Relaxed structures from a DFT study of interstitial O in amorphous In-Zn oxide (In:Zn = 5:1)

They can include metastable forms and reference structures, such as a clean host or a free molecule. Learned potentials proposed many of the starting structures, and made any amorphous part.

A periodic cell (In60O103Zn12), relaxed in r2SCAN:
175
Lattice="13.2563 0 0 0 13.2563 0 0 0 13.2563" pbc="T T T"
In 7.995 5.536 0.013
O 3.216 12.339 0.029
O 2.381 2.004 0.07
In 1.549 8.326 0.06
O 10.011 1.553 0.178
In 11.858 6.135 0.152
O 10.755 11.944 0.646
In 0.92 3.504 0.666
In 11.857 0.634 0.907
O 7.277 7.352 0.93
O 11.388 8.138 0.943
O 3.081 9.673 0.899
In 3.951 5.298 1.027
O 9.816 5.982 1.005
O 0.232 9.809 1.045
In 4.159 1.142 1.122
O 7.741 3.637 1.123
O 0.645 13.028 1.136
O 2.657 6.984 1.233
Zn 9.314 8.157 1.201
In 1.751 11.272 1.358
In 6.302 11.137 1.553
O 13.006 2.255 1.854
In 9.245 2.306 2.001
O 4.779 3.228 1.969
O 2.303 4.291 1.964
O 12.92 5.2 1.961
O 5.267 12.908 2.316
Zn 1.369 5.989 2.618
In 3.527 8.506 2.562
O 7.966 11.762 2.612
O 10.549 0.669 2.717
In 10.078 11.742 2.744
O 4.701 6.591 2.762
In 12.373 8.585 2.829
O 5.564 9.394 2.783
O 2.953 1.223 2.853
In 0.873 0.736 3.03
In 6.577 3.684 2.964
In 6.696 7.293 2.982
O 10.66 9.787 3.021
O 10.251 3.79 3.131
In 9.623 5.805 3.116
O 8.725 7.82 3.075
O 1.082 7.856 3.129
O 7.573 1.863 3.219
In 12.299 3.678 3.316
O 2.533 11.079 3.296
O 7.571 5.404 3.519
In 3.31 3.329 3.55
O 12.78 12.361 3.56
In 7.002 13.22 3.751
O 11.211 7.078 4.054
In 3.789 12.778 4.063
O 12.911 1.868 4.44
O 2.373 5.332 4.389
O 5.088 4.185 4.564
In 11.409 0.357 4.727
In 9.675 8.775 4.657
In 0.866 11.192 4.659
In 4.165 6.309 4.819
O 3.152 8.435 4.824
O 5.566 11.785 4.808
O 10.158 12.006 4.831
O 12.992 9.334 4.908
In 5.915 9.726 4.864
O 1.857 13.096 4.887
Zn 1.171 7.91 5.056
O 12.557 4.584 5.217
O 5.907 7.599 5.164
O 7.937 9.872 5.233
O 2.251 2.739 5.256
O 4.74 0.928 5.488
O 7.824 0.07 5.662
O 3.816 9.47 5.662
O 8.1 3.648 6.035
In 11.732 6.435 6.046
In 0.864 1.204 6.104
In 1.304 4.488 6.112
O 10.569 1.704 6.215
O 9.55 6.979 6.177
In 6.169 4.425 6.301
O 0.876 6.563 6.431
In 8.888 11.409 6.351
Zn 11.643 3.303 6.52
O 10.254 9.661 6.578
O 12.622 13.019 6.605
In 3.639 2.172 6.736
O 1.116 10.723 6.68
In 5.888 12.853 6.715
In 8.495 1.768 6.753
O 4.346 5.965 6.878
In 12.354 9.759 6.938
In 8.963 5.171 7.201
O 0.068 2.763 7.29
O 10.995 4.862 7.479
O 7.036 5.865 7.494
In 5.696 7.489 7.457
O 5.116 3.266 7.64
O 12.089 7.798 7.645
In 2.905 10.229 7.663
O 7.248 11.581 7.725
O 2.317 0.889 7.754
O 2.415 3.79 7.832
In 9.151 8.236 7.84
O 4.474 11.723 7.837
In 11.217 0.563 8.023
O 6.917 1.026 7.979
Zn 0.544 12.266 8.104
O 7.15 8.729 8.194
O 9.925 12.102 8.18
In 0.705 7.092 8.459
O 4.439 8.924 8.492
O 9.473 1.469 8.718
In 3.887 4.936 8.724
O 12.496 10.82 8.759
O 1.631 8.865 8.931
In 1.195 2.181 9.032
O 7.721 3.668 9.056
O 9.222 6.295 9.095
In 6.11 10.395 9.072
O 1.987 11.531 9.188
O 12.892 0.613 9.278
In 6.037 2.366 9.333
In 8.193 12.943 9.261
O 13.09 5.652 9.591
O 9.656 9.085 9.62
In 3.656 12.717 9.608
In 11.081 5.425 9.703
O 5.337 6.203 9.675
O 2.485 6.308 9.707
In 10.679 10.81 9.819
In 7.339 5.59 9.95
O 5.377 0.532 10.123
In 3.382 8.188 10.163
O 4.636 3.621 10.306
O 10.949 3.447 10.373
In 0.647 10.27 10.403
O 7.639 11.208 10.377
In 9.039 2.742 10.473
O 4.602 10.958 10.524
O 2.512 0.944 10.632
O 1.207 3.296 10.739
O 10.43 12.545 10.963
Zn 12.287 13.11 10.992
O 8.042 0.978 11.073
In 1.149 5.401 11.239
O 11.928 9.712 11.244
In 9.558 7.973 11.315
Zn 12.447 2.907 11.399
Zn 4.636 5.775 11.506
O 7.674 7.012 11.543
In 3.283 2.739 11.567
O 7.829 4.131 11.649
O 10.75 6.353 11.582
O 2.218 9.389 11.578
O 0.368 11.889 11.713
Zn 6.255 0.273 11.822
O 4.479 7.79 11.901
Zn 7.688 10.564 12.162
O 12.767 1.246 12.31
O 2.983 4.817 12.324
In 1.525 0.228 12.405
O 0.366 6.961 12.419
In 4.007 10.429 12.402
O 12.893 4.383 12.586
In 9.219 13.094 12.582
O 5.235 1.776 12.698
Zn 6.221 7.955 12.693
O 9.246 9.445 12.835
Zn 6.418 3.276 12.906
O 5.672 5.16 13.08
O 6.01 9.966 13.095
O 7.295 12.38 13.074
In 11.594 10.074 13.232

A periodic cell (In60O103Zn12), relaxed in HSE06:
175
Lattice="13.2563 0 0 0 13.2563 0 0 0 13.2563" pbc="T T T"
In 8.006 5.531 0.015
O 2.389 2.009 0.066
In 11.865 6.144 0.147
In 1.548 8.323 0.097
O 10.017 1.525 0.204
In 0.907 3.503 0.682
O 10.773 11.921 0.666
In 11.869 0.62 0.924
O 7.279 7.327 0.929
O 3.091 9.653 0.925
In 3.945 5.287 1.018
O 9.829 5.991 0.991
O 11.388 8.161 0.951
O 0.252 9.822 1.025
O 7.75 3.653 1.137
O 0.653 13.026 1.149
In 4.186 1.225 1.157
Zn 9.31 8.156 1.181
O 2.687 6.988 1.258
In 1.766 11.27 1.353
In 6.314 11.171 1.54
O 13.016 2.244 1.862
In 9.248 2.299 2.002
O 4.791 3.257 1.998
O 2.313 4.286 1.953
O 12.919 5.159 1.95
O 5.274 12.933 2.306
In 3.639 8.47 2.52
Zn 1.364 5.976 2.615
O 7.963 11.776 2.618
O 10.552 0.661 2.717
O 4.747 6.574 2.764
O 5.606 9.397 2.772
In 10.072 11.742 2.754
O 2.961 1.255 2.856
In 12.334 8.584 2.853
In 0.883 0.737 3.036
In 6.598 3.695 2.977
In 6.729 7.277 2.987
O 10.257 3.792 3.105
In 9.638 5.805 3.09
O 0.978 7.804 3.117
O 8.736 7.825 3.066
O 10.659 9.801 3.08
O 7.57 1.862 3.201
In 12.293 3.669 3.316
O 2.518 11.169 3.29
O 7.606 5.403 3.516
In 3.317 3.365 3.566
O 12.784 12.386 3.584
In 7.005 13.226 3.754
O 11.179 7.068 4.072
In 3.786 12.808 4.06
O 12.894 1.878 4.432
O 2.413 5.333 4.383
O 5.121 4.189 4.576
In 11.403 0.365 4.726
In 9.649 8.771 4.669
In 0.879 11.23 4.666
In 4.195 6.308 4.821
O 3.176 8.437 4.754
In 5.912 9.737 4.846
O 5.558 11.794 4.798
O 10.123 12.046 4.831
O 13.023 9.369 4.914
O 1.852 13.144 4.886
Zn 1.182 7.918 5.027
O 2.246 2.76 5.249
O 12.564 4.6 5.207
O 5.91 7.613 5.165
O 7.926 9.873 5.24
O 4.71 0.909 5.521
O 3.802 9.454 5.592
O 7.798 0.089 5.666
In 11.729 6.437 6.043
In 0.831 1.23 6.092
O 8.094 3.641 6.089
In 1.309 4.503 6.099
O 10.56 1.702 6.223
O 9.542 7.012 6.205
In 6.158 4.392 6.339
In 8.882 11.411 6.346
O 0.913 6.567 6.426
Zn 11.635 3.314 6.514
O 10.252 9.671 6.576
O 12.612 13.035 6.601
In 3.597 2.161 6.736
O 1.143 10.752 6.676
In 5.88 12.846 6.715
In 8.488 1.759 6.775
O 4.368 5.952 6.877
In 12.361 9.771 6.919
In 8.959 5.205 7.184
O 0.063 2.789 7.278
In 5.707 7.476 7.449
O 10.982 4.882 7.462
O 7.032 5.849 7.494
O 5.087 3.227 7.634
O 12.127 7.809 7.595
O 2.256 0.909 7.738
In 2.909 10.238 7.662
O 7.242 11.568 7.704
O 2.407 3.807 7.815
In 9.138 8.263 7.847
O 4.479 11.721 7.862
In 11.2 0.543 8.011
O 6.91 0.999 7.996
Zn 0.558 12.28 8.101
O 7.141 8.718 8.205
O 9.913 12.092 8.191
In 0.716 7.1 8.441
O 4.428 8.905 8.459
O 9.466 1.455 8.715
In 3.874 4.929 8.723
O 12.507 10.814 8.741
O 1.635 8.868 8.931
In 1.162 2.189 9.012
O 7.653 3.628 9.099
O 9.211 6.268 9.101
In 6.094 10.391 9.051
O 2 11.529 9.189
O 12.863 0.63 9.264
In 5.988 2.329 9.33
In 8.181 12.924 9.259
O 13.07 5.717 9.61
O 9.692 9.071 9.62
In 11.073 5.423 9.712
O 5.341 6.149 9.681
O 2.486 6.315 9.708
In 3.668 12.677 9.67
In 10.711 10.796 9.814
In 7.336 5.56 9.961
O 5.379 0.503 10.154
In 3.374 8.202 10.151
O 4.578 3.572 10.28
O 10.916 3.46 10.391
In 0.667 10.279 10.405
O 7.598 11.203 10.357
In 9.016 2.731 10.457
O 4.577 10.887 10.518
O 2.51 0.928 10.641
O 1.184 3.302 10.706
O 10.449 12.502 10.98
Zn 12.298 13.117 10.989
O 8.079 0.954 11.076
In 1.135 5.409 11.234
O 11.962 9.733 11.246
In 9.54 7.96 11.305
Zn 12.421 2.906 11.42
In 3.221 2.748 11.545
Zn 4.611 5.789 11.504
O 7.677 6.993 11.54
O 10.769 6.379 11.577
O 2.204 9.357 11.593
O 7.847 4.134 11.665
O 0.388 11.905 11.688
Zn 6.29 0.293 11.85
O 4.495 7.809 11.869
Zn 7.678 10.563 12.144
O 12.761 1.24 12.324
O 2.964 4.822 12.312
In 1.534 0.218 12.42
In 3.995 10.39 12.406
O 0.39 6.936 12.476
O 12.906 4.38 12.585
In 9.253 13.083 12.58
O 5.272 1.769 12.738
Zn 6.233 7.954 12.689
O 9.23 9.424 12.806
Zn 6.424 3.295 12.914
O 5.65 5.162 13.075
O 6.001 9.981 13.109
O 7.344 12.365 13.073
In 11.626 10.075 13.225
O 3.181 12.27 13.245

A periodic cell (In60O103Zn12, charge -1, net moment 1 μB), relaxed in r2SCAN:
175
Lattice="13.2563 0 0 0 13.2563 0 0 0 13.2563" pbc="T T T"
O 2.405 1.976 0.079
In 11.895 6.144 0.123
In 1.584 8.347 0.115
O 10.011 1.509 0.179
O 3.198 12.397 0.152
In 0.986 3.505 0.643
O 10.768 11.916 0.647
In 11.867 0.619 0.914
O 9.853 5.919 0.949
O 7.331 7.293 0.889
O 11.385 8.136 0.919
O 3.125 9.716 0.932
In 3.985 5.327 0.959
O 0.246 9.811 1.041
In 4.192 1.094 1.135
O 7.787 3.553 1.097
Zn 9.319 8.097 1.13
O 0.626 13.01 1.165
O 2.682 7 1.263
In 1.741 11.264 1.447
In 6.346 11.106 1.537
O 13.068 2.247 1.851
O 2.379 4.285 1.933
O 12.96 5.165 1.947
In 9.291 2.275 2.02
O 4.842 3.104 1.984
O 5.311 12.875 2.344
In 3.725 8.476 2.488
Zn 1.411 5.972 2.589
O 4.822 6.51 2.624
O 8.011 11.758 2.585
O 10.608 0.654 2.716
In 10.107 11.727 2.732
In 12.336 8.569 2.837
O 5.676 9.418 2.779
O 2.982 1.206 2.877
In 0.916 0.738 3.05
In 6.616 3.633 2.957
In 6.794 7.222 2.961
O 8.811 7.782 3.025
O 10.33 3.752 3.137
In 9.703 5.763 3.068
O 0.936 7.769 3.079
O 10.683 9.783 3.078
O 7.637 1.826 3.252
In 12.376 3.66 3.321
O 2.554 11.139 3.359
In 3.369 3.321 3.53
O 7.673 5.327 3.454
O 12.85 12.361 3.588
In 7.034 13.176 3.757
O 11.235 7.022 4.06
In 3.837 12.782 4.095
O 2.478 5.314 4.304
O 12.956 1.867 4.466
O 5.136 4.189 4.541
O 3.218 8.294 4.551
In 11.458 0.339 4.729
In 4.228 6.391 4.735
In 9.663 8.742 4.664
In 0.916 11.238 4.754
O 10.179 12.018 4.808
O 13.066 9.363 4.925
In 5.943 9.654 4.924
O 5.585 11.748 4.858
O 6.064 7.495 4.982
Zn 1.328 8 4.959
O 1.919 13.131 4.958
O 2.262 2.755 5.261
O 12.681 4.56 5.26
O 7.975 9.873 5.263
O 4.782 0.923 5.534
O 7.859 0.067 5.662
O 8.085 3.69 6.045
In 1.458 4.629 6.009
In 11.784 6.438 6.036
In 0.89 1.211 6.147
O 10.592 1.719 6.154
O 9.578 7.01 6.175
In 6.177 4.57 6.27
O 0.958 6.653 6.382
O 4.404 9.202 6.39
In 8.964 11.421 6.359
Zn 11.691 3.323 6.504
O 10.296 9.662 6.582
O 12.694 12.924 6.577
In 8.54 1.795 6.711
In 3.665 2.192 6.729
O 1.283 10.659 6.731
In 5.961 12.86 6.744
O 4.332 6.03 6.837
In 12.403 9.716 6.92
In 8.967 5.207 7.191
O 11.008 4.873 7.444
O 13.053 2.395 7.51
O 7.052 5.999 7.475
O 5.105 3.37 7.606
In 5.569 7.598 7.59
O 12.133 7.767 7.644
O 2.393 0.912 7.81
O 2.316 3.802 7.778
In 9.094 8.275 7.809
In 3.041 10.182 7.801
O 7.366 11.637 7.767
In 11.375 0.679 7.994
O 6.991 1.078 7.984
O 4.598 11.751 7.969
Zn 0.591 12.163 8.111
O 7.119 8.806 8.185
O 10.062 12.155 8.157
In 0.75 7.089 8.439
O 9.574 1.522 8.693
In 3.843 4.946 8.652
O 12.579 10.714 8.754
O 7.792 3.759 8.998
O 1.709 8.807 9.033
O 4.541 9.087 8.997
In 1.161 2.073 9.115
O 9.255 6.342 9.079
In 6.174 10.518 9.152
In 8.354 12.985 9.241
O 12.962 0.405 9.344
In 6.102 2.503 9.266
O 2.072 11.501 9.252
O 13.113 5.658 9.575
O 5.321 6.254 9.577
O 9.652 9.119 9.588
In 3.64 12.855 9.556
In 11.107 5.437 9.675
O 2.483 6.245 9.703
In 10.742 10.808 9.773
In 7.343 5.66 9.883
O 5.212 0.86 10.054
O 4.627 3.738 10.308
In 9.055 2.746 10.447
O 10.961 3.474 10.393
In 3.388 8.04 10.354
In 0.708 10.237 10.437
O 7.71 11.267 10.406
O 2.444 0.937 10.678
O 1.182 3.27 10.747
O 4.88 11.562 10.849
O 8.019 0.967 11.025
O 10.412 12.506 10.979
Zn 12.279 13.024 11.053
In 1.157 5.361 11.232
O 11.961 9.702 11.227
In 9.559 7.966 11.261
Zn 12.447 2.901 11.422
Zn 4.707 5.539 11.445
O 10.798 6.386 11.547
O 7.673 6.998 11.509
Zn 6.1 0.043 11.617
In 3.372 2.658 11.571
O 7.823 4.088 11.605
O 2.345 9.437 11.639
O 0.395 11.83 11.781
O 4.453 7.456 12.041
Zn 7.697 10.524 12.165
O 12.753 1.22 12.308
O 2.95 4.715 12.353
O 0.439 6.975 12.409
In 4.01 10.613 12.447
In 1.506 0.218 12.462
O 12.909 4.385 12.592
In 9.157 13.094 12.562
O 5.236 1.672 12.663
Zn 6.195 7.889 12.704
O 9.249 9.416 12.801
Zn 6.471 3.127 12.906
O 5.718 5.007 13.068
O 5.988 9.896 13.061
O 7.26 12.33 13.051
In 8.001 5.457 13.241
In 11.617 10.072 13.211

A periodic cell (In60O103Zn12, charge -1, net moment 1 μB), relaxed in HSE06:
175
Lattice="13.2563 0 0 0 13.2563 0 0 0 13.2563" pbc="T T T"
O 2.396 1.997 0.077
In 11.894 6.149 0.117
In 1.566 8.334 0.15
O 3.214 12.358 0.106
O 10.044 1.498 0.219
In 0.938 3.508 0.691
O 10.798 11.905 0.681
O 7.35 7.287 0.896
O 11.385 8.161 0.925
In 11.895 0.609 0.952
In 3.99 5.315 0.968
O 9.882 5.928 0.954
O 3.124 9.696 0.953
O 0.265 9.832 1.026
In 4.197 1.138 1.143
O 7.8 3.598 1.119
Zn 9.321 8.127 1.137
O 0.66 13.019 1.182
O 2.716 6.999 1.261
In 1.766 11.268 1.425
In 6.353 11.14 1.549
O 13.069 2.228 1.885
O 2.391 4.278 1.909
O 12.974 5.106 1.949
In 9.296 2.28 2.024
O 4.854 3.148 1.995
O 5.32 12.906 2.327
In 3.773 8.449 2.473
Zn 1.417 5.97 2.58
O 4.859 6.497 2.626
O 8.011 11.782 2.593
O 10.603 0.649 2.73
O 5.696 9.428 2.76
In 10.104 11.731 2.758
O 2.993 1.229 2.87
In 12.306 8.568 2.856
In 6.632 3.652 2.97
In 6.815 7.209 2.971
O 0.873 7.747 3.043
O 8.816 7.788 3.033
In 0.927 0.737 3.074
O 10.331 3.76 3.124
In 9.71 5.768 3.057
O 10.677 9.793 3.12
O 7.631 1.837 3.227
In 12.363 3.649 3.346
O 2.537 11.211 3.346
In 3.378 3.346 3.529
O 7.698 5.333 3.472
O 12.839 12.387 3.607
In 7.039 13.198 3.76
O 11.216 7.008 4.074
In 3.83 12.811 4.09
O 2.51 5.314 4.287
O 12.936 1.872 4.476
O 3.256 8.278 4.499
O 5.161 4.185 4.553
In 11.444 0.349 4.742
In 4.25 6.396 4.733
In 9.645 8.746 4.679
In 0.916 11.265 4.743
O 5.586 11.771 4.825
O 10.152 12.045 4.823
Zn 1.355 8.007 4.907
O 13.091 9.386 4.917
In 5.961 9.683 4.872
O 1.902 13.17 4.95
O 6.067 7.527 4.992
O 2.249 2.771 5.233
O 12.69 4.564 5.266
O 7.974 9.891 5.252
O 4.749 0.908 5.553
O 7.834 0.088 5.667
In 1.473 4.65 5.983
In 11.795 6.436 6.029
In 0.853 1.231 6.149
O 8.085 3.674 6.097
O 10.578 1.718 6.174
O 9.571 7.042 6.192
In 6.162 4.499 6.313
O 4.366 9.269 6.291
O 0.984 6.66 6.366
In 8.951 11.425 6.365
Zn 11.69 3.328 6.526
O 10.292 9.671 6.586
O 12.667 12.946 6.586
In 8.53 1.781 6.745
In 3.613 2.184 6.711
O 1.278 10.693 6.714
In 5.939 12.845 6.735
O 4.356 6.012 6.831
In 12.407 9.721 6.9
In 8.966 5.242 7.154
O 10.996 4.898 7.426
O 13.034 2.396 7.535
O 7.042 5.953 7.467
In 5.607 7.562 7.522
O 5.07 3.307 7.605
O 12.162 7.773 7.599
O 2.315 3.838 7.739
O 7.332 11.609 7.739
O 2.329 0.937 7.776
In 9.102 8.286 7.823
In 3.01 10.207 7.79
In 11.348 0.667 8.002
O 6.968 1.043 7.991
O 4.57 11.746 7.956
Zn 0.578 12.175 8.108
O 7.121 8.779 8.166
O 10.023 12.149 8.183
In 0.763 7.092 8.414
O 9.55 1.501 8.697
In 3.838 4.928 8.659
O 12.57 10.707 8.736
O 4.513 8.979 8.825
O 1.689 8.824 9.012
In 1.145 2.038 9.119
O 7.688 3.681 9.058
O 9.238 6.288 9.073
In 6.138 10.468 9.119
O 2.055 11.511 9.245
In 8.295 12.959 9.242
In 6.018 2.41 9.278
O 12.932 0.412 9.35
O 13.096 5.721 9.595
O 5.339 6.149 9.612
O 9.693 9.089 9.594
In 11.1 5.438 9.682
O 2.489 6.266 9.699
In 3.692 12.747 9.671
In 10.751 10.797 9.766
In 7.349 5.602 9.911
O 5.349 0.658 10.123
O 4.56 3.626 10.263
In 3.371 8.094 10.304
In 9.038 2.75 10.428
O 10.94 3.482 10.398
In 0.711 10.248 10.438
O 7.669 11.245 10.371
O 2.492 0.922 10.677
O 1.184 3.274 10.718
O 4.733 11.184 10.701
O 10.455 12.449 11.015
O 8.114 0.957 11.056
Zn 12.305 13.017 11.073
In 1.145 5.378 11.226
O 11.985 9.732 11.234
In 9.552 7.97 11.277
Zn 12.422 2.895 11.442
Zn 4.674 5.625 11.445
O 10.8 6.403 11.544
O 7.692 6.988 11.505
In 3.272 2.72 11.569
O 7.863 4.111 11.633
O 2.283 9.38 11.653
Zn 6.285 0.252 11.768
O 0.439 11.844 11.777
O 4.495 7.592 11.969
Zn 7.682 10.557 12.145
O 12.763 1.216 12.332
O 2.967 4.778 12.31
In 1.532 0.218 12.469
O 0.437 6.94 12.47
In 4.006 10.513 12.461
O 12.922 4.378 12.588
In 9.248 13.078 12.585
O 5.262 1.731 12.71
Zn 6.236 7.909 12.697
O 9.237 9.421 12.787
Zn 6.46 3.215 12.937
O 5.699 5.07 13.049
O 6.011 9.941 13.103
O 7.334 12.363 13.059
In 8.039 5.479 13.242
In 11.65 10.079 13.211

A periodic cell (In60O103Zn12, charge -2), relaxed in r2SCAN:
175
Lattice="13.2563 0 0 0 13.2563 0 0 0 13.2563" pbc="T T T"
O 2.431 1.962 0.057
In 11.895 6.136 0.124
In 1.551 8.346 0.139
O 9.998 1.5 0.178
O 3.181 12.403 0.172
In 1.014 3.492 0.603
O 10.76 11.911 0.644
In 11.862 0.623 0.909
In 3.978 5.313 0.934
O 9.851 5.902 0.944
O 7.335 7.283 0.874
O 11.359 8.142 0.9
O 3.122 9.719 0.923
O 0.23 9.829 1.024
In 4.188 1.085 1.15
O 7.794 3.548 1.113
Zn 9.305 8.083 1.111
O 2.668 6.978 1.236
O 0.608 13.005 1.164
In 1.734 11.261 1.447
In 6.351 11.089 1.544
O 13.087 2.245 1.834
O 2.371 4.275 1.924
O 12.942 5.157 1.929
In 9.285 2.264 2.027
O 4.84 3.085 1.987
O 5.311 12.867 2.343
In 3.765 8.439 2.42
Zn 1.402 5.967 2.569
O 4.84 6.465 2.58
O 8.01 11.749 2.601
O 10.613 0.649 2.713
In 10.103 11.726 2.73
In 12.281 8.562 2.838
O 5.702 9.407 2.772
O 2.974 1.21 2.883
In 0.914 0.73 3.049
In 6.607 3.624 2.966
In 6.793 7.203 2.95
O 0.844 7.742 3.009
O 8.809 7.767 3.009
O 10.334 3.735 3.139
In 9.701 5.745 3.061
O 10.65 9.782 3.102
O 7.632 1.813 3.256
In 12.385 3.657 3.3
O 2.547 11.183 3.351
In 3.366 3.333 3.527
O 7.681 5.309 3.464
O 12.851 12.354 3.599
In 7.024 13.164 3.767
O 11.207 7.007 4.065
In 3.837 12.792 4.1
O 2.475 5.304 4.287
O 3.222 8.282 4.4
O 12.948 1.867 4.458
O 5.133 4.174 4.535
In 11.46 0.333 4.731
In 4.194 6.444 4.721
In 9.614 8.723 4.672
In 0.936 11.241 4.767
O 10.156 12.032 4.804
O 6.07 7.451 4.948
Zn 1.367 8.01 4.866
O 13.089 9.369 4.919
O 5.577 11.747 4.857
In 5.864 9.616 4.96
O 1.919 13.144 4.965
O 12.679 4.555 5.247
O 2.258 2.759 5.261
O 7.932 9.838 5.303
O 4.784 0.925 5.543
O 7.847 0.072 5.675
In 1.456 4.642 5.995
In 11.793 6.438 6.028
In 0.889 1.224 6.143
O 8.056 3.695 6.061
O 10.577 1.715 6.152
In 6.16 4.652 6.243
O 9.574 7.011 6.185
O 0.957 6.669 6.349
In 8.958 11.402 6.351
Zn 11.681 3.321 6.483
O 4.636 9.271 6.614
O 10.303 9.66 6.57
O 12.7 12.921 6.567
In 8.519 1.799 6.721
In 3.672 2.211 6.724
O 1.348 10.663 6.736
In 5.96 12.846 6.747
O 4.339 6.056 6.826
In 12.42 9.709 6.902
In 8.964 5.206 7.193
O 11.006 4.871 7.433
O 13.032 2.391 7.505
O 7.058 6.032 7.487
O 5.112 3.405 7.584
O 12.137 7.766 7.635
In 5.562 7.655 7.66
O 2.39 0.932 7.803
O 2.311 3.818 7.767
In 9.108 8.279 7.818
In 3.136 10.172 7.815
O 7.384 11.622 7.766
In 11.377 0.675 7.982
O 6.977 1.062 8.018
O 4.635 11.819 8.039
Zn 0.631 12.147 8.088
O 10.075 12.15 8.151
In 0.764 7.1 8.416
O 7.171 8.739 8.375
In 3.838 4.973 8.628
O 9.568 1.517 8.694
O 12.606 10.707 8.731
O 7.804 3.783 8.999
O 1.738 8.798 9.034
In 1.147 2.072 9.107
O 9.27 6.343 9.083
In 6.105 2.545 9.241
O 4.555 9.173 9.218
In 6.201 10.511 9.155
In 8.37 12.972 9.244
O 12.963 0.39 9.327
O 2.104 11.496 9.252
O 13.113 5.678 9.561
O 5.303 6.297 9.557
O 9.73 9.105 9.584
In 3.636 12.891 9.571
In 11.112 5.434 9.674
O 2.477 6.239 9.71
In 7.33 5.702 9.842
In 10.778 10.814 9.764
O 5.09 1.032 10.118
O 4.628 3.796 10.298
O 10.95 3.47 10.385
In 3.377 8.017 10.411
In 0.738 10.242 10.423
O 7.721 11.269 10.412
In 9.044 2.74 10.45
O 2.395 0.94 10.674
O 1.135 3.269 10.727
O 4.899 11.71 10.934
O 7.997 0.95 11.025
O 10.414 12.51 10.972
Zn 12.286 13.026 11.042
In 1.153 5.348 11.223
In 9.546 7.955 11.246
O 11.994 9.718 11.219
Zn 12.443 2.9 11.408
Zn 4.71 5.505 11.442
In 3.447 2.598 11.538
O 10.793 6.38 11.548
O 7.665 6.981 11.504
Zn 6.071 0.064 11.617
O 7.823 4.059 11.612
O 2.341 9.44 11.662
O 0.406 11.838 11.764
O 4.438 7.378 12.089
Zn 7.684 10.52 12.168
O 12.741 1.219 12.304
O 2.927 4.652 12.354
O 0.435 6.969 12.401
In 4.001 10.64 12.441
In 1.497 0.221 12.47
O 12.903 4.378 12.586
In 9.151 13.08 12.561
O 5.26 1.655 12.697
Zn 6.181 7.875 12.701
O 9.24 9.409 12.781
Zn 6.492 3.108 12.92
O 5.97 9.882 13.045
O 5.725 4.973 13.064
O 7.274 12.307 13.075
In 7.999 5.443 13.23
In 11.611 10.072 13.195
